Relaxed structures: I-4 Cu2ZnGeTe4(100) on P63/mmc MgMoN2(10-12)

1 cell of Cu2ZnGeTe4(100) on 2 of MgMoN2(10-12), with [010] along [1-210]; the film is strained by −2.4% and −3.0% in the plane and +3.4% along its normal. The learned potential PET-MAD placed the film on the substrate, for up to three pairs of terminations. DFT then relaxed up to 6 Å on each side of the interface, with the rest of the substrate held and the rest of the film rigid, and the same atoms of each slab alone.

The interface (16 Cu, 8 Ge, 40 Mg, 40 Mo, 80 N, 32 Te and 8 Zn atoms), relaxed in r2SCAN+rVV10:
224
Lattice="5.8126 0 0 0 11.6483 0 0 0 64" pbc="T T F"
N 1.452 8.853 7.771
N 4.358 8.853 7.771
N 0 0.19 8.75
N 2.906 0.19 8.75
Mg 0 7.703 8.836
Mg 2.906 7.703 8.836
Mo 1.456 10.308 8.761
Mo 4.362 10.308 8.761
Mg 1.454 1.771 8.922
Mg 4.36 1.771 8.922
N 0.001 3.385 9.114
N 2.908 3.385 9.114
Mo 1.46 4.795 9.535
Mo 4.366 4.795 9.535
N 0 9.605 10.087
N 2.907 9.605 10.087
N 1.455 6.783 10.241
N 4.362 6.783 10.241
Mo 0.002 11.52 10.98
Mo 2.908 11.52 10.98
N 1.455 1.378 11.112
N 4.362 1.378 11.112
Mg 0.003 2.894 11.278
Mg 2.909 2.894 11.278
Mg 1.454 8.72 11.296
Mg 4.361 8.72 11.296
N 1.455 4.501 11.466
N 4.361 4.501 11.466
Mo 0.002 6.049 11.639
Mo 2.908 6.049 11.639
N 1.453 10.711 12.263
N 4.359 10.711 12.263
N 0.001 7.923 12.619
N 2.908 7.923 12.619
Mo 1.453 0.941 13.178
Mo 4.359 0.941 13.178
N 0 2.469 13.368
N 2.906 2.469 13.368
Mg 1.453 4.035 13.548
Mg 4.359 4.035 13.548
Mg 0 9.859 13.548
Mg 2.906 9.859 13.548
N 0 5.6 13.728
N 2.906 5.6 13.728
Mo 1.453 7.128 13.926
Mo 4.359 7.128 13.926
N 0 0.138 14.485
N 2.906 0.138 14.485
N 1.453 9.018 14.881
N 4.359 9.018 14.881
Mo 0 2.029 15.44
Mo 2.906 2.029 15.44
N 1.453 3.557 15.638
N 4.359 3.557 15.638
Mg 0 5.122 15.818
Mg 2.906 5.122 15.818
Mg 1.453 10.946 15.818
Mg 4.359 10.946 15.818
N 1.453 6.688 15.998
N 4.359 6.688 15.998
Mo 0 8.216 16.196
Mo 2.906 8.216 16.196
N 1.453 1.226 16.755
N 4.359 1.226 16.755
N 0 10.106 17.151
N 2.906 10.106 17.151
Mo 1.453 3.116 17.709
Mo 4.359 3.116 17.709
N 0 4.644 17.907
N 2.906 4.644 17.907
Mg 0 0.386 18.088
Mg 2.906 0.386 18.088
Mg 1.453 6.21 18.088
Mg 4.359 6.21 18.088
N 0 7.775 18.268
N 2.906 7.775 18.268
Mo 1.453 9.303 18.466
Mo 4.359 9.303 18.466
N 0 2.314 19.024
N 2.906 2.314 19.024
N 1.453 11.194 19.421
N 4.359 11.194 19.421
Mo 0 4.204 19.979
Mo 2.906 4.204 19.979
N 1.453 5.732 20.177
N 4.359 5.732 20.177
Mg 1.453 1.473 20.357
Mg 4.359 1.473 20.357
Mg 0 7.298 20.357
Mg 2.906 7.298 20.357
N 1.453 8.863 20.538
N 4.359 8.863 20.538
Mo 0 10.391 20.736
Mo 2.906 10.391 20.736
N 1.453 3.401 21.294
N 4.359 3.401 21.294
N 0 0.633 21.69
N 2.906 0.633 21.69
Mo 1.453 5.292 22.249
Mo 4.359 5.292 22.249
N 0 6.82 22.447
N 2.906 6.82 22.447
Mg 0 2.561 22.627
Mg 2.906 2.561 22.627
Mg 1.453 8.385 22.627
Mg 4.359 8.385 22.627
N 0 9.951 22.807
N 2.906 9.951 22.807
Mo 1.453 11.479 23.005
Mo 4.359 11.479 23.005
N 0 4.489 23.564
N 2.906 4.489 23.564
N 1.453 1.721 23.96
N 4.359 1.721 23.96
Mo 0 6.38 24.519
Mo 2.906 6.38 24.519
N 1.453 7.908 24.717
N 4.359 7.908 24.717
Mg 1.453 3.649 24.897
Mg 4.359 3.649 24.897
Mg 0 9.473 24.897
Mg 2.906 9.473 24.897
N 1.453 11.043 25.064
N 4.359 11.044 25.07
Mo 0 0.922 25.263
Mo 2.906 0.921 25.261
N 1.452 5.584 25.83
N 4.359 5.584 25.836
N 0 2.808 26.201
N 2.903 2.806 26.199
Mo 1.452 7.456 26.815
Mo 4.362 7.465 26.819
N 2.913 8.994 26.971
N 5.81 8.996 26.973
Mg 1.456 10.624 27.143
Mg 0.01 4.778 27.173
Mg 2.889 4.777 27.169
Mg 4.359 10.608 27.192
N 0.005 0.497 27.331
N 2.901 0.501 27.328
Mo 1.452 2.009 27.504
Mo 4.357 1.99 27.491
N 0.014 6.705 28.203
N 2.892 6.704 28.194
N 4.352 3.909 28.42
N 1.446 3.923 28.45
Mo 0.07 8.67 28.981
Mo 2.857 8.668 28.969
N 1.468 10.081 29.159
N 4.356 10.146 29.222
Mg 4.332 5.755 29.55
Mg 2.918 0.05 29.616
Mg 5.81 0.037 29.571
N 4.362 1.622 29.617
N 1.452 1.707 29.617
Mo 2.933 3.137 29.708
Mo 5.767 3.159 29.729
Mg 1.457 5.847 29.728
N 0.019 4.627 30.796
N 2.905 4.658 30.776
Te 4.417 8.009 31.328
Te 1.459 11.108 32.017
Cu 5.071 5.692 32.144
Cu 2.983 4.062 32.549
Ge 0.027 1.465 32.917
Zn 3.342 9.8 33.248
Te 1.98 2.581 34.359
Te 1.727 8.152 34.434
Te 4.644 5.219 34.516
Te 4.808 11.318 34.687
Cu 3.248 1.109 36.035
Zn 0.531 3.904 36.022
Ge 3.306 6.891 36.019
Cu 0.499 9.733 35.99
Te 1.875 11.243 37.526
Te 4.705 2.538 37.589
Te 1.879 5.415 37.625
Te 4.857 8.364 37.566
Ge 0.423 1.069 39.124
Cu 3.329 3.992 39.127
Cu 0.425 6.883 39.123
Zn 3.326 9.788 39.125
Te 4.782 5.419 40.625
Te 1.951 2.539 40.665
Te 1.799 8.362 40.687
Te 4.786 11.239 40.723
Cu 3.332 1.059 42.221
Zn 0.42 3.964 42.224
Ge 3.329 6.894 42.222
Cu 0.423 9.816 42.225
Te 1.875 11.243 43.723
Te 4.705 2.538 43.785
Te 1.879 5.415 43.822
Te 4.857 8.364 43.763
Ge 0.423 1.069 45.321
Cu 3.329 3.992 45.324
Cu 0.425 6.883 45.319
Zn 3.326 9.788 45.322
Te 4.782 5.419 46.821
Te 1.951 2.539 46.861
Te 1.799 8.362 46.884
Te 4.786 11.239 46.92
Cu 3.332 1.059 48.417
Zn 0.42 3.964 48.42
Ge 3.329 6.894 48.419
Cu 0.423 9.816 48.422
Te 1.875 11.243 49.919
Te 4.705 2.538 49.982
Te 1.879 5.415 50.018
Te 4.857 8.364 49.96
Cu 0.522 6.953 51.449
Ge 0.408 1.027 51.541
Cu 3.274 3.931 51.534
Zn 3.283 9.811 51.567
Te 4.859 5.44 52.804
Te 1.857 2.542 53.1
Te 1.865 8.285 53.15
Te 4.757 11.25 53.251
Cu 5.492 8.971 54.209
Cu 3.863 1.704 54.369
Ge 3.905 7.208 54.479
Zn 0.473 4.221 54.576
Te 2.519 5.361 56.02
Te 4.41 3.265 56.237

The strained slab of I-4 Cu2ZnGeTe4(100) alone (16 Cu, 8 Ge, 32 Te and 8 Zn atoms), relaxed in r2SCAN+rVV10:
64
Lattice="5.8126 0 0 0 11.6483 0 0 0 38.4" pbc="T T F"
Te 5.125 9.003 6.781
Te 1.193 11.142 6.969
Zn 3.23 10.001 8.381
Ge 5.621 1.338 8.516
Cu 5.718 7.452 8.616
Cu 4.034 3.108 8.795
Te 4.783 5.37 9.713
Te 1.866 2.409 9.837
Te 1.862 8.328 9.903
Te 4.665 11.204 10.168
Zn 0.434 3.929 11.408
Ge 3.315 6.793 11.439
Cu 3.203 1.074 11.517
Cu 0.432 9.715 11.451
Te 4.67 2.482 13.013
Te 1.844 5.359 13.049
Te 4.822 8.308 12.991
Te 1.84 11.187 12.95
Ge 0.388 1.014 14.548
Cu 0.39 6.827 14.547
Zn 3.291 9.732 14.549
Cu 3.294 3.936 14.551
Te 4.747 5.363 16.049
Te 1.916 2.483 16.089
Te 1.764 8.306 16.111
Te 4.751 11.183 16.147
Cu 3.297 1.003 17.645
Zn 0.385 3.908 17.648
Ge 3.294 6.838 17.646
Cu 0.388 9.76 17.65
Te 1.84 11.187 19.147
Te 4.67 2.482 19.209
Te 1.844 5.359 19.246
Te 4.822 8.308 19.187
Ge 0.388 1.014 20.745
Cu 3.294 3.936 20.748
Cu 0.39 6.827 20.743
Zn 3.291 9.732 20.746
Te 4.747 5.363 22.245
Te 1.916 2.483 22.285
Te 1.764 8.306 22.308
Te 4.751 11.183 22.344
Cu 3.297 1.003 23.841
Zn 0.385 3.908 23.844
Ge 3.294 6.838 23.843
Cu 0.388 9.76 23.846
Te 1.84 11.187 25.344
Te 4.67 2.482 25.406
Te 1.844 5.359 25.442
Te 4.822 8.308 25.384
Cu 0.487 6.897 26.873
Ge 0.373 0.971 26.965
Cu 3.239 3.875 26.958
Zn 3.248 9.755 26.991
Te 4.824 5.384 28.228
Te 1.822 2.486 28.524
Te 1.83 8.229 28.574
Te 4.722 11.194 28.675
Cu 5.457 8.915 29.633
Cu 3.828 1.648 29.793
Ge 3.87 7.152 29.903
Zn 0.438 4.166 30
Te 2.484 5.305 31.444
Te 4.375 3.209 31.662

The interface (16 Cu, 8 Ge, 40 Mg, 40 Mo, 80 N, 32 Te and 8 Zn atoms), relaxed in r2SCAN+rVV10:
224
Lattice="5.8126 0 0 0 11.6483 0 0 0 64" pbc="T T F"
N 1.452 8.853 7.717
N 4.358 8.853 7.717
N 0 0.19 8.695
N 2.906 0.19 8.695
Mo 1.456 10.308 8.707
Mo 4.362 10.308 8.707
Mg 0 7.703 8.782
Mg 2.906 7.703 8.782
Mg 1.454 1.771 8.868
Mg 4.36 1.771 8.868
N 0.001 3.385 9.06
N 2.908 3.385 9.06
Mo 1.46 4.795 9.481
Mo 4.366 4.795 9.481
N 0 9.605 10.033
N 2.907 9.605 10.033
N 1.455 6.783 10.187
N 4.362 6.783 10.187
Mo 0.002 11.52 10.926
Mo 2.908 11.52 10.926
N 1.455 1.378 11.058
N 4.362 1.378 11.058
Mg 0.003 2.894 11.224
Mg 2.909 2.894 11.224
Mg 1.454 8.72 11.242
Mg 4.361 8.72 11.242
N 1.455 4.501 11.412
N 4.361 4.501 11.412
Mo 0.002 6.049 11.584
Mo 2.908 6.049 11.584
N 1.453 10.711 12.209
N 4.359 10.711 12.209
N 0.001 7.923 12.565
N 2.908 7.923 12.565
Mo 1.453 0.941 13.124
Mo 4.359 0.941 13.124
N 0 2.469 13.314
N 2.906 2.469 13.314
Mg 1.453 4.035 13.494
Mg 4.359 4.035 13.494
Mg 0 9.859 13.494
Mg 2.906 9.859 13.494
N 0 5.6 13.674
N 2.906 5.6 13.674
Mo 1.453 7.128 13.872
Mo 4.359 7.128 13.872
N 0 0.138 14.431
N 2.906 0.138 14.431
N 1.453 9.018 14.827
N 4.359 9.018 14.827
Mo 0 2.029 15.385
Mo 2.906 2.029 15.385
N 1.453 3.557 15.584
N 4.359 3.557 15.584
Mg 0 5.122 15.764
Mg 2.906 5.122 15.764
Mg 1.453 10.946 15.764
Mg 4.359 10.946 15.764
N 1.453 6.688 15.944
N 4.359 6.688 15.944
Mo 0 8.216 16.142
Mo 2.906 8.216 16.142
N 1.453 1.226 16.701
N 4.359 1.226 16.701
N 0 10.106 17.097
N 2.906 10.106 17.097
Mo 1.453 3.116 17.655
Mo 4.359 3.116 17.655
N 0 4.644 17.853
N 2.906 4.644 17.853
Mg 0 0.386 18.034
Mg 2.906 0.386 18.034
Mg 1.453 6.21 18.034
Mg 4.359 6.21 18.034
N 0 7.775 18.214
N 2.906 7.775 18.214
Mo 1.453 9.303 18.412
Mo 4.359 9.303 18.412
N 0 2.314 18.97
N 2.906 2.314 18.97
N 1.453 11.194 19.366
N 4.359 11.194 19.366
Mo 0 4.204 19.925
Mo 2.906 4.204 19.925
N 1.453 5.732 20.123
N 4.359 5.732 20.123
Mg 1.453 1.473 20.303
Mg 4.359 1.473 20.303
Mg 0 7.298 20.303
Mg 2.906 7.298 20.303
N 1.453 8.863 20.483
N 4.359 8.863 20.483
Mo 0 10.391 20.681
Mo 2.906 10.391 20.681
N 1.453 3.401 21.24
N 4.359 3.401 21.24
N 0 0.633 21.636
N 2.906 0.633 21.636
Mo 1.453 5.292 22.195
Mo 4.359 5.292 22.195
N 0 6.82 22.393
N 2.906 6.82 22.393
Mg 0 2.561 22.573
Mg 2.906 2.561 22.573
Mg 1.453 8.385 22.573
Mg 4.359 8.385 22.573
N 0 9.951 22.753
N 2.906 9.951 22.753
Mo 1.453 11.479 22.951
Mo 4.359 11.479 22.951
N 0 4.489 23.51
N 2.906 4.489 23.51
N 1.453 1.721 23.906
N 4.359 1.721 23.906
Mo 0 6.38 24.464
Mo 2.906 6.38 24.464
N 1.453 7.908 24.663
N 4.359 7.908 24.663
Mg 1.453 3.649 24.843
Mg 4.359 3.649 24.843
Mg 0 9.473 24.843
Mg 2.906 9.473 24.843
N 1.453 11.045 25.016
N 4.36 11.045 25.015
Mo 0.002 0.922 25.21
Mo 2.904 0.922 25.209
N 1.454 5.584 25.78
N 4.361 5.584 25.777
N 2.9 2.809 26.149
N 0.004 2.808 26.151
Mo 1.458 7.464 26.762
Mo 4.364 7.456 26.758
N 0.006 8.997 26.917
N 2.911 8.997 26.916
Mg 0.005 4.776 27.118
Mg 2.906 4.785 27.118
Mg 1.458 10.606 27.13
Mg 4.361 10.62 27.101
N 0.004 0.499 27.281
N 2.903 0.499 27.279
Mo 4.355 1.998 27.436
Mo 1.455 2.009 27.463
N 2.919 6.709 28.135
N 5.811 6.693 28.14
N 1.463 3.916 28.405
N 4.355 3.927 28.368
Mo 2.967 8.674 28.913
Mo 5.773 8.653 28.916
N 4.378 10.073 29.144
N 1.461 10.148 29.167
Mg 0.037 0.056 29.479
N 4.332 1.616 29.536
Mg 2.898 0.036 29.553
N 1.477 1.698 29.61
Mg 1.445 5.71 29.55
Mg 4.381 5.896 29.629
Mo 5.731 3.132 29.663
Mo 2.972 3.188 29.675
N 0.017 4.596 30.773
N 2.962 4.739 30.752
Te 1.483 7.992 31.271
Te 4.611 11.362 32.005
Zn 2.544 5.705 32.358
Cu 5.378 3.874 32.458
Ge 5.585 9.261 33.118
Cu 2.694 0.446 33.371
Te 4.098 2.317 34.161
Te 3.893 7.626 34.252
Te 1.051 5.052 34.376
Te 1.24 10.729 34.732
Zn 5.465 0.785 35.888
Ge 2.623 3.627 35.92
Cu 5.472 6.573 35.918
Cu 2.842 9.207 35.971
Te 1.201 7.919 37.423
Te 1.205 2.09 37.522
Te 4.183 5.039 37.463
Te 4.031 10.862 37.486
Cu 2.655 0.667 39.024
Cu 5.564 3.559 39.019
Zn 2.652 6.463 39.022
Ge 5.561 9.393 39.02
Te 4.107 2.095 40.521
Te 1.124 5.037 40.584
Te 4.111 7.914 40.62
Te 1.276 10.863 40.561
Zn 5.558 0.639 42.12
Ge 2.655 3.569 42.119
Cu 5.561 6.491 42.122
Cu 2.657 9.383 42.117
Te 1.201 7.919 43.62
Te 1.205 2.09 43.718
Te 4.183 5.039 43.66
Te 4.031 10.862 43.682
Cu 2.655 0.667 45.22
Cu 5.564 3.559 45.216
Zn 2.652 6.463 45.218
Ge 5.561 9.393 45.217
Te 4.107 2.095 46.718
Te 1.124 5.037 46.78
Te 4.111 7.914 46.816
Te 1.276 10.863 46.758
Zn 5.558 0.639 48.317
Ge 2.655 3.569 48.315
Cu 5.561 6.491 48.319
Cu 2.657 9.383 48.314
Te 1.201 7.919 49.816
Te 1.205 2.09 49.915
Te 4.183 5.039 49.856
Te 4.031 10.862 49.879
Cu 5.553 3.545 51.405
Ge 5.533 9.374 51.383
Cu 2.618 0.619 51.45
Zn 2.661 6.474 51.452
Te 4.004 2.187 52.913
Te 1.192 4.944 52.97
Te 1.007 11.005 52.974
Te 4.34 7.739 53.06
Cu 2.637 9.348 53.522
Zn 5.781 1.321 54.451
Cu 5.331 5.868 54.517
Ge 2.694 3.646 54.726
Te 1.49 1.984 56.283
Te 3.844 5.236 56.322

The strained slab of I-4 Cu2ZnGeTe4(100) alone (16 Cu, 8 Ge, 32 Te and 8 Zn atoms), relaxed in r2SCAN+rVV10:
64
Lattice="5.8126 0 0 0 11.6483 0 0 0 38.4" pbc="T T F"
Te 1.018 7.81 6.609
Te 4.49 11.076 6.589
Ge 5.625 9.465 8.17
Cu 2.974 0.056 8.367
Zn 2.551 7.127 8.425
Cu 5.646 3.572 9.335
Te 3.975 1.933 9.784
Te 1.496 5.176 9.91
Te 1.316 10.77 9.908
Te 4.312 8.007 9.972
Zn 5.642 0.655 11.408
Cu 5.697 6.435 11.427
Ge 2.79 3.54 11.497
Cu 2.765 9.373 11.46
Te 4.279 5.038 12.992
Te 1.297 7.918 12.951
Te 4.127 10.861 13.014
Te 1.301 2.09 13.05
Cu 5.66 3.558 14.548
Ge 5.657 9.393 14.549
Cu 2.751 0.666 14.552
Zn 2.748 6.463 14.551
Te 4.203 2.094 16.05
Te 1.22 5.037 16.112
Te 4.207 7.914 16.149
Te 1.373 10.863 16.09
Zn 5.654 0.639 17.649
Ge 2.751 3.568 17.647
Cu 2.753 9.382 17.646
Cu 5.657 6.491 17.651
Te 1.297 7.918 19.148
Te 1.301 2.09 19.247
Te 4.279 5.038 19.188
Te 4.127 10.861 19.211
Cu 2.751 0.666 20.749
Cu 5.66 3.558 20.744
Zn 2.748 6.463 20.747
Ge 5.657 9.393 20.746
Te 4.203 2.094 22.246
Te 1.22 5.037 22.309
Te 4.207 7.914 22.345
Te 1.373 10.863 22.287
Zn 5.654 0.639 23.846
Ge 2.751 3.568 23.844
Cu 5.657 6.491 23.847
Cu 2.753 9.382 23.843
Te 1.297 7.918 25.345
Te 1.301 2.09 25.444
Te 4.279 5.038 25.385
Te 4.127 10.861 25.407
Cu 5.649 3.544 26.933
Ge 5.629 9.373 26.911
Cu 2.715 0.618 26.979
Zn 2.757 6.474 26.98
Te 4.1 2.186 28.441
Te 1.289 4.944 28.498
Te 1.103 11.004 28.503
Te 4.437 7.738 28.589
Cu 2.733 9.347 29.05
Zn 0.065 1.321 29.98
Cu 5.427 5.868 30.046
Ge 2.79 3.646 30.255
Te 1.586 1.983 31.811
Te 3.941 5.235 31.851
